Relaxed structures: Mo on CdSe(000-1)

The contact is strained to fit the semiconductor's face, in one or more orientations, and the learned potential PET-MAD chose the terminations. DFT then relaxed each cell, with the semiconductor's middle held.

A periodic cell with two interfaces (Cd41Mo84Se50), relaxed in r2SCAN:
175
Lattice="-4.3461 7.5277 0 -8.6923 -7.5277 0 -0.5269 1.8227 39.3614" pbc="T T T"
Cd -8.692 -2.509 1.332
Cd -4.346 -2.509 1.332
Cd -10.865 1.255 1.332
Cd -6.519 1.255 1.332
Cd -2.173 1.255 1.332
Cd -4.346 5.018 1.332
Se -6.519 -3.764 2.212
Se -8.692 0 2.212
Se -4.346 0 2.212
Se -6.519 3.764 2.212
Se -2.173 3.764 2.212
Se -4.346 7.528 2.212
Cd -6.519 -3.764 4.877
Cd -8.692 0 4.877
Cd -4.346 0 4.877
Cd -6.519 3.764 4.877
Cd -2.173 3.764 4.877
Cd -4.346 7.528 4.877
Se -8.692 -2.509 5.757
Se -4.346 -2.509 5.757
Se -10.865 1.255 5.757
Se -6.519 1.255 5.757
Se -2.173 1.255 5.757
Se -4.346 5.018 5.757
Cd -4.271 -2.633 8.384
Cd -8.831 -2.457 8.441
Cd -10.882 1.34 8.439
Cd -6.39 1.325 8.419
Cd -4.484 4.911 8.376
Cd -2.053 1.148 8.479
Se -6.597 -3.625 9.269
Se -4.265 -0.104 9.255
Se -8.661 0.103 9.254
Se -2.288 3.683 9.309
Se -6.541 3.718 9.407
Se -4.182 7.383 9.372
Cd -6.524 -2.408 11.656
Cd -8.532 0.465 11.837
Cd -12.104 -0.821 11.882
Cd -4.328 -0.562 11.86
Cd -3.067 3.561 11.862
Se -9.186 -2.394 12.308
Se -1.738 1.064 12.393
Se -5.761 1.835 12.362
Se -11.446 1.889 12.471
Se -8.633 3.532 12.531
Se -5.925 5.272 12.551
Mo -8.675 -6.372 14.327
Mo -10.77 -2.554 14.317
Mo -5.468 -2.039 14.297
Mo -7.985 -1 14.285
Mo -2.649 -0.427 14.321
Mo -7.605 1.706 14.263
Mo -4.89 3.332 14.276
Mo -8.245 -3.709 14.353
Mo -10.486 0.181 14.382
Mo -5.114 0.558 14.447
Mo -2.449 2.345 14.445
Mo -10.133 2.811 14.437
Mo -7.363 4.44 14.502
Mo -4.466 6.003 14.471
Mo -9.658 -4.457 16.529
Mo -6.863 -2.852 16.533
Mo -9.337 -1.784 16.537
Mo -9.038 0.915 16.545
Mo -4.07 -1.281 16.615
Mo -11.792 -0.666 16.588
Mo -6.562 -0.156 16.55
Mo -1.32 0.353 16.611
Mo -3.778 1.454 16.551
Mo -11.553 1.965 16.649
Mo -6.257 2.523 16.565
Mo -3.48 4.168 16.635
Mo -8.729 3.59 16.653
Mo -5.908 5.23 16.657
Mo -8.273 -3.65 18.835
Mo -10.751 -2.588 18.799
Mo -5.481 -2.033 18.843
Mo -7.955 -0.981 18.799
Mo -2.694 -0.416 18.823
Mo -10.427 0.089 18.826
Mo -5.176 0.632 18.81
Mo -12.919 1.19 18.817
Mo -7.641 1.698 18.848
Mo -2.372 2.263 18.837
Mo -10.119 2.795 18.812
Mo -4.847 3.31 18.832
Mo -7.333 4.394 18.834
Mo -4.548 6.022 18.862
Mo -9.67 -4.451 21.044
Mo -6.873 -2.847 21.074
Mo -9.351 -1.783 21.096
Mo -4.092 -1.226 21.086
Mo -11.835 -0.703 21.054
Mo -6.567 -0.167 21.11
Mo -1.296 0.393 21.089
Mo -9.031 0.889 21.057
Mo -3.776 1.443 21.082
Mo -11.528 1.991 21.077
Mo -6.24 2.506 21.076
Mo -8.727 3.589 21.087
Mo -3.457 4.129 21.091
Mo -5.949 5.22 21.055
Mo -12.971 1.182 23.244
Mo -10.13 2.737 23.241
Mo -10.752 -2.55 23.284
Mo -5.475 -2.069 23.31
Mo -2.722 -0.442 23.306
Mo -10.427 0.098 23.346
Mo -4.863 3.332 23.28
Mo -7.305 4.407 23.266
Mo -4.507 6.058 23.282
Mo -8.275 -3.65 23.35
Mo -7.931 -0.981 23.366
Mo -5.19 0.671 23.407
Mo -7.663 1.702 23.377
Mo -2.384 2.272 23.375
Mo -11.881 -0.668 25.45
Mo -8.699 3.674 25.414
Mo -5.885 5.269 25.351
Mo -9.706 -4.406 25.475
Mo -6.787 -3.009 25.454
Mo -3.79 1.491 25.521
Mo -11.671 1.88 25.501
Mo -9.354 -1.749 25.64
Mo -4.041 -1.233 25.593
Mo -6.535 -0.315 25.619
Mo -1.323 0.381 25.626
Mo -9.009 0.961 25.589
Mo -3.473 4.184 25.585
Mo -6.263 2.576 25.748
Se -10.084 2.676 27.293
Se -7.275 4.571 27.359
Se -8.917 -5.793 27.487
Se -11.101 -1.906 27.491
Se -7.607 -1.917 27.495
Se -3.064 0.106 27.519
Se -4.461 2.94 27.526
Se -7.233 1.116 27.559
Cd -9.153 1.886 29.914
Cd -4.888 1.778 29.994
Cd -7.107 5.563 29.992
Cd -9.194 -5.734 30.177
Cd -11.401 -1.981 30.184
Cd -7.144 -1.944 30.18
Se -4.918 -0.708 30.901
Se -9.279 -0.589 30.933
Se -11.353 3.064 30.948
Se -7.023 3.072 30.948
Se -4.926 6.781 30.913
Se -2.695 3.028 30.956
Cd -9.219 -0.686 33.605
Cd -4.873 -0.686 33.605
Cd -11.392 3.077 33.605
Cd -7.046 3.077 33.605
Cd -2.7 3.077 33.605
Cd -4.873 6.841 33.605
Se -9.219 -5.705 34.485
Se -11.392 -1.941 34.485
Se -7.046 -1.941 34.485
Se -9.219 1.823 34.485
Se -4.873 1.823 34.485
Se -7.046 5.587 34.485
Cd -9.219 -5.705 37.149
Cd -11.392 -1.941 37.149
Cd -7.046 -1.941 37.149
Cd -9.219 1.823 37.149
Cd -4.873 1.823 37.149
Cd -7.046 5.587 37.149
Se -9.219 -0.686 38.029
Se -4.873 -0.686 38.029
Se -11.392 3.077 38.029
Se -7.046 3.077 38.029
Se -2.7 3.077 38.029
Se -4.873 6.841 38.029

A periodic cell with two interfaces (Cd27Mo54Se34), relaxed in r2SCAN:
115
Lattice="6.5192 3.7639 0 -4.3461 7.5277 0 1.5145 4.8173 39.4607" pbc="T T T"
Cd 0 5.019 1.332
Cd 4.346 5.018 1.332
Cd -2.173 8.782 1.332
Cd 2.173 8.782 1.332
Se 2.173 3.764 2.212
Se 0 7.528 2.212
Se 4.346 7.528 2.212
Se 2.173 11.292 2.212
Cd 2.173 3.764 4.877
Cd 0 7.528 4.877
Cd 4.346 7.528 4.877
Cd 2.173 11.292 4.877
Se 0 5.019 5.757
Se 4.346 5.019 5.757
Se -2.173 8.782 5.757
Se 2.173 8.782 5.757
Cd 0.074 4.964 8.375
Cd 4.412 5.093 8.436
Cd 2.303 8.782 8.423
Cd -2.154 8.888 8.429
Se -0.011 7.522 9.204
Se 2.259 3.835 9.423
Se 4.429 7.591 9.388
Se 2.207 11.276 9.411
Cd -1.579 6.338 10.964
Cd 1.234 10.978 11.976
Cd 2.743 3.855 12.112
Se 3.145 9.049 12.674
Se -0.056 4.87 12.811
Se 4.387 6.107 12.844
Se -3.193 9.136 12.815
Se -0.089 8.282 13.003
Mo 4.611 7.941 14.53
Mo 1.204 3.638 14.677
Mo 5.995 5.266 14.713
Mo 0.019 10.694 14.708
Mo 2.914 5.67 14.822
Mo -0.159 6.344 14.829
Mo 1.615 8.302 14.849
Mo -1.763 8.725 14.841
Mo 3.156 10.467 14.79
Mo 2.788 3.466 16.912
Mo -0.343 3.896 16.857
Mo 4.439 5.584 16.877
Mo 1.337 5.983 16.916
Mo -1.784 6.422 16.88
Mo 3.081 8.09 16.939
Mo 1.583 10.611 16.885
Mo -0.08 8.527 16.971
Mo -3.284 8.961 16.986
Mo 1.223 3.729 19.098
Mo 2.916 5.795 19.115
Mo -0.216 6.208 19.105
Mo 4.606 7.879 19.088
Mo 1.469 8.324 19.094
Mo -1.683 8.727 19.1
Mo 3.164 10.396 19.122
Mo 0.008 10.827 19.108
Mo 1.695 12.917 19.098
Mo 4.474 5.592 21.292
Mo 1.336 6.013 21.283
Mo 6.17 7.676 21.295
Mo 3.034 8.114 21.296
Mo -0.114 8.51 21.297
Mo 4.72 10.194 21.28
Mo 1.584 10.626 21.281
Mo -1.554 11.037 21.282
Mo 3.268 12.717 21.293
Mo 4.632 7.907 23.435
Mo 1.461 8.318 23.416
Mo -1.716 8.727 23.424
Mo 1.253 3.717 23.501
Mo 2.896 5.824 23.48
Mo -0.224 6.216 23.526
Mo 3.144 10.416 23.516
Mo 0.025 10.8 23.484
Mo 1.666 12.911 23.5
Mo 4.493 5.584 25.552
Mo 3.148 8.092 25.576
Mo -0.218 8.546 25.579
Mo -1.586 11.027 25.571
Mo 1.388 6.125 25.652
Mo 6.214 7.729 25.706
Mo 4.718 10.208 25.7
Mo 1.538 10.496 25.663
Mo 3.23 12.67 25.677
Se 1.46 8.26 27.433
Se 1.523 4.451 27.567
Se -1.75 8.264 27.58
Se 4.661 8.426 27.583
Se 1.412 12.215 27.551
Cd -0.655 8.576 30.102
Cd 3.684 8.57 30.142
Cd 1.476 4.835 30.233
Cd 1.551 12.346 30.241
Se 3.688 6.065 31.022
Se 1.512 9.811 31.014
Se 5.84 9.862 31.05
Se 3.713 13.608 31.058
Cd 3.688 6.072 33.704
Cd 1.514 9.836 33.704
Cd 5.861 9.836 33.704
Cd 3.688 13.6 33.704
Se 1.514 4.817 34.584
Se -0.659 8.581 34.584
Se 3.688 8.581 34.584
Se 1.514 12.345 34.584
Cd 1.514 4.817 37.249
Cd -0.659 8.581 37.249
Cd 3.688 8.581 37.249
Cd 1.514 12.345 37.249
Se 3.688 6.072 38.128
Se 1.514 9.836 38.128
Se 5.861 9.836 38.128
Se 3.688 13.6 38.128

A periodic cell with two interfaces (Cd41Mo80Se49), relaxed in r2SCAN:
170
Lattice="-4.3461 7.5277 0 -8.6923 -7.5277 0 4.0291 -0.0095 38.5474" pbc="T T T"
Cd -8.692 -2.509 1.332
Cd -4.346 -2.509 1.332
Cd -10.865 1.255 1.332
Cd -6.519 1.255 1.332
Cd -2.173 1.255 1.332
Cd -4.346 5.018 1.332
Se -6.519 -3.764 2.212
Se -8.692 0 2.212
Se -4.346 0 2.212
Se 0 0 2.212
Se -6.519 3.764 2.212
Se -2.173 3.764 2.212
Cd -6.519 -3.764 4.877
Cd -8.692 0 4.877
Cd -4.346 0 4.877
Cd 0 0 4.877
Cd -6.519 3.764 4.877
Cd -2.173 3.764 4.877
Se -8.692 -2.509 5.757
Se -4.346 -2.509 5.757
Se -10.865 1.255 5.757
Se -6.519 1.255 5.757
Se -2.173 1.255 5.757
Se -4.346 5.018 5.757
Cd -6.429 -6.234 8.396
Cd -4.453 -2.577 8.354
Cd -2.316 1.404 8.391
Cd -4.302 4.983 8.411
Cd -8.547 -2.56 8.462
Cd -6.672 1.246 8.466
Se -4.406 -0.014 9.18
Se -6.541 3.812 9.278
Se -8.782 -0.084 9.448
Se -0.121 0.06 9.398
Se -2.122 3.841 9.416
Se -6.417 -3.863 9.519
Cd -2.338 -1.213 10.494
Cd -4.903 -4.963 12.043
Cd -1.985 4.378 12.044
Cd -9.915 -0.304 12.127
Cd 0.312 0.383 12.083
Se -2.782 1.241 12.438
Se -3.945 -2.034 12.514
Se -6.139 1.952 12.547
Se -7.076 -1.1 12.622
Se -4.976 5.019 12.583
Se -7.876 -4.231 12.656
Mo -4.739 0.06 13.979
Mo -5.83 -2.897 14.148
Mo -8.792 -2.238 14.128
Mo -2.095 -0.792 14.099
Mo -7.881 0.827 14.133
Mo -4.188 2.887 14.115
Mo -6.953 3.884 14.118
Mo -6.638 -5.967 14.162
Mo -1.081 2.269 14.169
Mo -3.203 6.026 14.162
Mo -4.735 -4.864 15.605
Mo -7.767 -4.12 15.592
Mo -3.864 -1.857 15.645
Mo -6.893 -1.087 15.601
Mo -9.939 -0.36 15.608
Mo 0.069 0.393 15.579
Mo -6.024 1.896 15.618
Mo -2.119 4.143 15.611
Mo -5.14 4.91 15.616
Mo -2.995 1.137 15.651
Mo -6.672 -6.006 17.24
Mo -2.773 -3.747 17.238
Mo -5.818 -3 17.247
Mo -8.859 -2.229 17.229
Mo -1.877 -0.728 17.228
Mo -4.942 0.019 17.222
Mo -7.99 0.777 17.245
Mo -1.014 2.283 17.247
Mo -4.053 3.041 17.232
Mo -3.188 6.051 17.245
Mo -7.757 -4.119 18.746
Mo 0.064 0.392 18.737
Mo -5.157 4.905 18.747
Mo -4.713 -4.874 18.759
Mo -3.857 -1.867 18.765
Mo -6.89 -1.103 18.752
Mo -9.929 -0.355 18.762
Mo -2.985 1.145 18.766
Mo -6.027 1.901 18.761
Mo -2.114 4.157 18.757
Mo -6.678 -6.007 20.403
Mo -2.767 -3.751 20.403
Mo -5.805 -2.989 20.405
Mo -8.848 -2.234 20.404
Mo -1.903 -0.738 20.387
Mo -4.937 0.021 20.393
Mo -7.979 0.77 20.426
Mo -1.032 2.272 20.402
Mo -4.073 3.026 20.387
Mo -3.206 6.033 20.382
Mo -4.726 -4.876 21.939
Mo -7.757 -4.123 21.91
Mo -0.807 -2.61 21.907
Mo -3.855 -1.865 21.914
Mo -6.898 -1.117 21.934
Mo -9.927 -0.347 21.915
Mo 0.063 0.396 21.885
Mo -2.97 1.148 21.918
Mo -6.04 1.892 21.94
Mo -2.102 4.166 21.917
Mo -6.684 -6.01 23.544
Mo -2.749 -3.756 23.538
Mo -5.775 -2.972 23.531
Mo -4.936 0.041 23.517
Mo -1.059 2.278 23.543
Mo -4.077 3.03 23.508
Mo -3.217 6.007 23.477
Mo -8.847 -2.239 23.567
Mo -1.895 -0.737 23.551
Mo -7.975 0.771 23.638
Mo -3.796 -1.821 24.943
Mo 0.059 0.349 24.902
Mo -7.81 -4.135 24.953
Mo -10.036 -0.429 24.97
Mo -4.61 -4.78 25.078
Mo -0.721 -2.76 25.108
Mo -6.704 -1.035 25.095
Mo -3.111 1.291 25.107
Mo -2.3 4.103 25.088
Mo -5.857 1.989 25.183
Se -0.828 2.176 26.523
Se -2.809 -3.549 26.624
Se -8.39 0.518 26.628
Se 1.093 -1.171 26.72
Se -4.763 -0.132 26.661
Se -6.37 -3.305 26.772
Se -3.979 3.073 26.797
Cd -0.091 -0.1 29.063
Cd -2.595 3.619 29.248
Cd -2.553 -3.766 29.336
Cd -6.952 -3.746 29.316
Cd -8.963 0.009 29.255
Cd -4.579 -0.016 29.371
Se -0.347 -2.541 30.14
Se -2.31 1.123 30.084
Se -6.778 1.246 30.146
Se 1.913 1.275 30.113
Se -0.46 5.018 30.074
Se -4.723 -2.523 30.181
Cd -4.663 -2.519 32.791
Cd -0.317 -2.519 32.791
Cd -6.836 1.245 32.791
Cd -2.49 1.245 32.791
Cd 1.856 1.245 32.791
Cd -0.317 5.009 32.791
Se -6.836 -3.773 33.671
Se -2.49 -3.773 33.671
Se -9.009 -0.01 33.671
Se -4.663 -0.01 33.671
Se -0.317 -0.01 33.671
Se -2.49 3.754 33.671
Cd -6.836 -3.773 36.335
Cd -2.49 -3.773 36.335
Cd -9.009 -0.01 36.335
Cd -4.663 -0.01 36.335
Cd -0.317 -0.01 36.335
Cd -2.49 3.754 36.335
Se -4.663 -2.519 37.215
Se -0.317 -2.519 37.215
Se -6.836 1.245 37.215
Se -2.49 1.245 37.215
Se 1.856 1.245 37.215
Se -0.317 5.009 37.215
